Relaxed crystal structures

MgHg2Cd2Te5 (R3m), relaxed in r2SCAN+rVV10:
{"group": "R3m", "cell": {"a": 4.603, "c": 56.261}, "sites": [["Mg", "3a", 0, 0, 0], ["Hg", "3a", 0, 0, 0.2005], ["Hg", "3a", 0, 0, 0.8002], ["Cd", "3a", 0, 0, 0.3999], ["Cd", "3a", 0, 0, 0.6009], ["Te", "3a", 0, 0, 0.0496], ["Te", "3a", 0, 0, 0.2508], ["Te", "3a", 0, 0, 0.45], ["Te", "3a", 0, 0, 0.6513], ["Te", "3a", 0, 0, 0.8503]]}
